Relaxed structures from a DFT study of SiCl3CH2CHCH2 adsorbed on Si-terminated IrSi(011) (axes b < a < c)

They can include metastable forms and reference structures, such as a clean host or a free molecule. Learned potentials proposed many of the starting structures, and made any amorphous part.

A slab (C3Cl3H5Ir48Si49), relaxed in rev-vdW-DF2 with the first 48 atoms held:
108
Lattice="13.176 0 0 -5.5698 11.9409 0 0 0 25" pbc="T T F"
Si 6.923 2.416 6
Si -0.296 2.818 6
Si 2.237 5.401 6
Si 8.194 5.803 6
Si -2.449 8.386 6
Si 3.507 8.788 6
Si 6.04 11.371 6
Si -1.179 11.774 6
Ir 0.398 0.6 6.788
Ir 4.62 2.107 6.788
Ir 8.888 3.585 6.788
Ir -0.066 5.092 6.788
Ir 4.201 6.571 6.788
Ir 8.423 8.078 6.788
Ir -0.485 9.556 6.788
Ir 3.737 11.063 6.788
Ir 6.696 0.194 7.05
Ir 10.963 1.672 7.05
Ir 2.009 3.179 7.05
Ir 6.277 4.657 7.05
Ir -2.677 6.164 7.05
Ir 1.59 7.643 7.05
Ir 5.812 9.15 7.05
Ir -3.096 10.628 7.05
Si 2.703 0.961 7.837
Si 8.66 1.364 7.837
Si 11.193 3.947 7.837
Si 3.973 4.349 7.837
Si 6.506 6.932 7.837
Si -0.713 7.334 7.837
Si 1.82 9.917 7.837
Si 7.777 10.319 7.837
Si 12.434 0.724 8.916
Si 5.215 1.126 8.916
Si 7.747 3.709 8.916
Si 0.528 4.111 8.916
Si 3.061 6.694 8.916
Si 9.018 7.096 8.916
Si -1.625 9.68 8.916
Si 4.331 10.082 8.916
Ir 10.131 0.415 9.704
Ir 1.222 1.894 9.704
Ir 5.444 3.401 9.704
Ir 9.712 4.879 9.704
Ir 0.758 6.386 9.704
Ir 5.025 7.864 9.704
Ir -3.929 9.371 9.704
Ir 0.339 10.849 9.704
Ir 7.522 1.496 9.911
Ir 2.83 4.487 9.897
Ir 7.11 5.957 9.908
Ir -1.856 7.483 9.898
Ir 2.429 8.946 9.898
Ir 6.636 10.454 9.911
Ir -2.262 11.923 9.903
Ir -1.356 3.019 9.985
Si 3.53 2.258 10.714
Si 9.496 2.649 10.736
Si -1.176 5.301 10.728
Si 4.811 5.632 10.723
Si 7.307 8.238 10.733
Si 0.135 8.621 10.714
Si 2.623 11.222 10.743
Si -4.558 11.593 10.731
Si 0.075 2.044 11.863
Si 6.13 2.463 11.882
Si 8.571 5.091 11.878
Si 1.373 5.454 11.903
Si 3.89 8.083 11.873
Si -3.271 8.418 11.867
Si -0.782 11.072 11.879
Si 5.233 11.406 11.887
Ir 2.149 3.203 12.496
Ir -2.516 6.204 12.525
Ir 1.572 7.789 12.523
Ir 6.832 0.248 12.594
Ir 10.933 1.785 12.572
Ir 6.26 4.811 12.564
Ir 5.945 9.199 12.588
Ir -3.096 10.765 12.554
Ir -1.041 8.811 12.741
Ir 4.188 1.311 12.785
Ir 8.353 2.856 12.793
Ir -0.502 4.174 12.796
Ir 3.639 5.829 12.767
Ir 7.978 7.275 12.781
Ir 3.287 10.258 12.791
Ir 7.476 11.785 12.803
Si 9.075 0.596 13.422
Si 1.864 1.001 13.399
Si 4.383 3.6 13.383
Si 10.324 4.022 13.406
Si 5.625 6.987 13.409
Si 8.206 9.551 13.415
Si 0.946 9.95 13.41
Si -0.346 6.647 13.564
H 1.296 4.401 14.77
C 0.204 4.504 14.862
H -0.352 2.402 15.165
C -0.136 5.924 15.296
C -0.368 3.37 15.7
H -1.109 5.979 15.812
H 0.636 6.4 15.92
H -1.42 3.556 15.979
Cl 2.549 2.594 16.808
Si 0.589 3.027 17.276
Cl -0.228 1.394 18.211
Cl 0.578 4.613 18.576

A slab (C3Cl3H5Ir48Si49), relaxed in rev-vdW-DF2 with the first 48 atoms held:
108
Lattice="13.176 0 0 -5.5698 11.9409 0 0 0 25" pbc="T T F"
Si 6.923 2.416 6
Si -0.296 2.818 6
Si 2.237 5.401 6
Si 8.194 5.803 6
Si -2.449 8.386 6
Si 3.507 8.788 6
Si 6.04 11.371 6
Si -1.179 11.774 6
Ir 0.398 0.6 6.788
Ir 4.62 2.107 6.788
Ir 8.888 3.585 6.788
Ir -0.066 5.092 6.788
Ir 4.201 6.571 6.788
Ir 8.423 8.078 6.788
Ir -0.485 9.556 6.788
Ir 3.737 11.063 6.788
Ir 6.696 0.194 7.05
Ir 10.963 1.672 7.05
Ir 2.009 3.179 7.05
Ir 6.277 4.657 7.05
Ir -2.677 6.164 7.05
Ir 1.59 7.643 7.05
Ir 5.812 9.15 7.05
Ir -3.096 10.628 7.05
Si 2.703 0.961 7.837
Si 8.66 1.364 7.837
Si 11.193 3.947 7.837
Si 3.973 4.349 7.837
Si 6.506 6.932 7.837
Si -0.713 7.334 7.837
Si 1.82 9.917 7.837
Si 7.777 10.319 7.837
Si 12.434 0.724 8.916
Si 5.215 1.126 8.916
Si 7.747 3.709 8.916
Si 0.528 4.111 8.916
Si 3.061 6.694 8.916
Si 9.018 7.096 8.916
Si -1.625 9.68 8.916
Si 4.331 10.082 8.916
Ir 10.131 0.415 9.704
Ir 1.222 1.894 9.704
Ir 5.444 3.401 9.704
Ir 9.712 4.879 9.704
Ir 0.758 6.386 9.704
Ir 5.025 7.864 9.704
Ir -3.929 9.371 9.704
Ir 0.339 10.849 9.704
Ir 7.522 1.496 9.911
Ir 2.83 4.487 9.897
Ir 7.11 5.957 9.908
Ir -1.856 7.483 9.898
Ir 2.429 8.947 9.898
Ir 6.636 10.454 9.911
Ir -2.262 11.923 9.903
Ir -1.356 3.019 9.985
Si 3.53 2.258 10.714
Si 9.496 2.649 10.737
Si -1.176 5.301 10.729
Si 4.811 5.632 10.723
Si 7.307 8.238 10.733
Si 0.134 8.621 10.714
Si 2.623 11.223 10.743
Si -4.558 11.593 10.732
Si 0.075 2.044 11.863
Si 6.13 2.463 11.882
Si 8.571 5.092 11.878
Si 1.373 5.454 11.903
Si 3.891 8.083 11.873
Si -3.271 8.418 11.868
Si -0.782 11.072 11.879
Si 5.234 11.407 11.887
Ir 2.149 3.204 12.496
Ir -2.516 6.204 12.525
Ir 1.572 7.79 12.522
Ir 6.832 0.248 12.594
Ir 10.933 1.786 12.572
Ir 6.26 4.811 12.565
Ir 5.945 9.199 12.588
Ir -3.096 10.765 12.555
Ir -1.041 8.812 12.74
Ir 4.188 1.312 12.785
Ir 8.354 2.856 12.793
Ir -0.501 4.175 12.796
Ir 3.639 5.83 12.767
Ir 7.978 7.275 12.781
Ir 3.288 10.258 12.791
Ir 7.476 11.785 12.804
Si 9.075 0.596 13.422
Si 1.864 1.002 13.399
Si 4.383 3.6 13.383
Si 10.324 4.022 13.407
Si 5.625 6.987 13.409
Si 8.206 9.551 13.415
Si 0.946 9.951 13.41
Si -0.346 6.648 13.564
H 1.296 4.403 14.771
C 0.205 4.506 14.863
H -0.353 2.404 15.169
C -0.135 5.927 15.296
C -0.368 3.374 15.702
H -1.108 5.982 15.812
H 0.637 6.403 15.919
H -1.42 3.561 15.981
Cl 2.538 2.562 16.807
Si 0.588 3.033 17.279
Cl -0.253 1.424 18.236
Cl 0.612 4.633 18.561

A slab (C3Cl3H5Ir48Si49), relaxed in rev-vdW-DF2 with the first 48 atoms held:
108
Lattice="13.176 0 0 -5.5698 11.9409 0 0 0 25" pbc="T T F"
Si 6.923 2.416 6
Si -0.296 2.818 6
Si 2.237 5.401 6
Si 8.194 5.803 6
Si -2.449 8.386 6
Si 3.507 8.788 6
Si 6.04 11.371 6
Si -1.179 11.774 6
Ir 0.398 0.6 6.788
Ir 4.62 2.107 6.788
Ir 8.888 3.585 6.788
Ir -0.066 5.092 6.788
Ir 4.201 6.571 6.788
Ir 8.423 8.078 6.788
Ir -0.485 9.556 6.788
Ir 3.737 11.063 6.788
Ir 6.696 0.194 7.05
Ir 10.963 1.672 7.05
Ir 2.009 3.179 7.05
Ir 6.277 4.657 7.05
Ir -2.677 6.164 7.05
Ir 1.59 7.643 7.05
Ir 5.812 9.15 7.05
Ir -3.096 10.628 7.05
Si 2.703 0.961 7.837
Si 8.66 1.364 7.837
Si 11.193 3.947 7.837
Si 3.973 4.349 7.837
Si 6.506 6.932 7.837
Si -0.713 7.334 7.837
Si 1.82 9.917 7.837
Si 7.777 10.319 7.837
Si 12.434 0.724 8.916
Si 5.215 1.126 8.916
Si 7.747 3.709 8.916
Si 0.528 4.111 8.916
Si 3.061 6.694 8.916
Si 9.018 7.096 8.916
Si -1.625 9.68 8.916
Si 4.331 10.082 8.916
Ir 10.131 0.415 9.704
Ir 1.222 1.894 9.704
Ir 5.444 3.401 9.704
Ir 9.712 4.879 9.704
Ir 0.758 6.386 9.704
Ir 5.025 7.864 9.704
Ir -3.929 9.371 9.704
Ir 0.339 10.849 9.704
Ir 7.521 1.507 9.907
Ir -1.38 2.971 9.907
Ir 2.833 4.493 9.902
Ir 7.112 5.962 9.912
Ir -1.854 7.47 9.902
Ir 6.639 10.459 9.911
Ir -2.26 11.93 9.911
Ir 2.424 8.947 9.969
Si 3.513 2.275 10.73
Si -1.173 5.26 10.727
Si 4.816 5.636 10.729
Si 7.313 8.245 10.744
Si 0.135 8.603 10.742
Si 2.622 11.25 10.723
Si -4.556 11.605 10.743
Si 9.503 2.652 10.751
Si 0.101 2.134 11.876
Si 6.141 2.5 11.881
Si 8.59 5.123 11.885
Si 1.393 5.532 11.903
Si 3.913 8.115 11.872
Si -3.238 8.464 11.872
Si -0.782 11.097 11.874
Si 5.26 11.457 11.884
Ir 6.837 0.287 12.582
Ir 10.975 1.852 12.596
Ir 2.154 3.286 12.554
Ir 6.29 4.831 12.587
Ir -2.53 6.244 12.55
Ir 5.964 9.242 12.598
Ir -3.076 10.802 12.58
Ir 4.189 1.349 12.794
Ir 8.373 2.885 12.813
Ir -0.5 4.32 12.757
Ir 3.697 5.862 12.779
Ir 8.002 7.319 12.803
Ir 1.656 7.775 12.757
Ir -1 8.816 12.769
Ir 3.302 10.307 12.76
Ir 7.496 11.841 12.809
Si 9.094 0.637 13.406
Si 1.864 1.068 13.405
Si 4.408 3.623 13.405
Si 10.355 4.051 13.426
Si 5.676 7.02 13.407
Si 8.22 9.6 13.413
Si 0.946 10.019 13.382
Si -0.358 6.59 13.637
H 2.387 6.237 14.84
C 1.795 7.172 14.878
H 3.388 8.651 15.156
C 0.381 6.803 15.363
C 2.541 8.207 15.714
H -0.111 7.662 15.852
H 0.347 5.939 16.043
H 1.881 9.047 15.997
Cl 4.728 6.11 16.766
Si 3.343 7.555 17.274
Cl 4.333 9.086 18.216
Cl 2.013 6.712 18.59

A slab (C3Cl3H5Ir48Si49), relaxed in rev-vdW-DF2 with the first 48 atoms held:
108
Lattice="13.176 0 0 -5.5698 11.9409 0 0 0 25" pbc="T T F"
Si 6.923 2.416 6
Si -0.296 2.818 6
Si 2.237 5.401 6
Si 8.194 5.803 6
Si -2.449 8.386 6
Si 3.507 8.788 6
Si 6.04 11.371 6
Si -1.179 11.774 6
Ir 0.398 0.6 6.788
Ir 4.62 2.107 6.788
Ir 8.888 3.585 6.788
Ir -0.066 5.092 6.788
Ir 4.201 6.571 6.788
Ir 8.423 8.078 6.788
Ir -0.485 9.556 6.788
Ir 3.737 11.063 6.788
Ir 6.696 0.194 7.05
Ir 10.963 1.672 7.05
Ir 2.009 3.179 7.05
Ir 6.277 4.657 7.05
Ir -2.677 6.164 7.05
Ir 1.59 7.643 7.05
Ir 5.812 9.15 7.05
Ir -3.096 10.628 7.05
Si 2.703 0.961 7.837
Si 8.66 1.364 7.837
Si 11.193 3.947 7.837
Si 3.973 4.349 7.837
Si 6.506 6.932 7.837
Si -0.713 7.334 7.837
Si 1.82 9.917 7.837
Si 7.777 10.319 7.837
Si 12.434 0.724 8.916
Si 5.215 1.126 8.916
Si 7.747 3.709 8.916
Si 0.528 4.111 8.916
Si 3.061 6.694 8.916
Si 9.018 7.096 8.916
Si -1.625 9.68 8.916
Si 4.331 10.082 8.916
Ir 10.131 0.415 9.704
Ir 1.222 1.894 9.704
Ir 5.444 3.401 9.704
Ir 9.712 4.879 9.704
Ir 0.758 6.386 9.704
Ir 5.025 7.864 9.704
Ir -3.929 9.371 9.704
Ir 0.339 10.849 9.704
Ir -1.367 2.971 9.89
Ir 2.831 4.482 9.903
Ir 7.113 5.955 9.899
Ir -1.849 7.474 9.902
Ir 2.423 8.945 9.91
Ir 6.637 10.453 9.908
Ir -2.261 11.925 9.909
Ir 7.552 1.539 9.988
Si 3.501 2.262 10.732
Si 9.542 2.673 10.716
Si -1.173 5.252 10.718
Si 4.798 5.646 10.72
Si 7.315 8.233 10.725
Si 0.133 8.616 10.736
Si 2.626 11.22 10.747
Si -4.554 11.598 10.727
Si 0.085 2.09 11.863
Si 6.062 2.423 11.868
Si 8.601 5.041 11.898
Si 1.442 5.465 11.879
Si 3.885 8.089 11.883
Si -3.253 8.426 11.872
Si -0.797 11.063 11.888
Si 5.23 11.405 11.877
Ir 10.933 1.826 12.493
Ir 6.238 4.793 12.504
Ir -2.541 6.198 12.529
Ir 6.814 0.219 12.6
Ir 2.135 3.239 12.559
Ir 1.58 7.793 12.587
Ir 5.96 9.198 12.566
Ir -3.106 10.765 12.576
Ir -0.498 4.28 12.749
Ir 4.155 1.307 12.802
Ir 8.239 2.801 12.782
Ir 3.664 5.842 12.795
Ir 7.99 7.252 12.772
Ir -1.029 8.807 12.779
Ir 3.304 10.271 12.8
Ir 7.465 11.796 12.774
Si 9.097 0.614 13.422
Si 1.824 1.021 13.41
Si 4.366 3.6 13.408
Si -0.317 6.566 13.396
Si 5.654 6.989 13.384
Si 8.201 9.545 13.406
Si 0.947 9.966 13.424
Si 10.415 3.966 13.54
C 8.262 3.588 14.817
H 7.714 4.539 14.836
C 9.698 3.782 15.291
H 7.685 2.825 15.363
H 10.104 2.822 15.655
H 9.656 5.881 15.87
Cl -0.305 3.526 16.287
C 9.907 4.902 16.315
Cl -0.62 6.819 16.494
Si -1.526 5.022 16.998
H 9.242 4.763 17.187
Cl -1.534 4.925 19.049
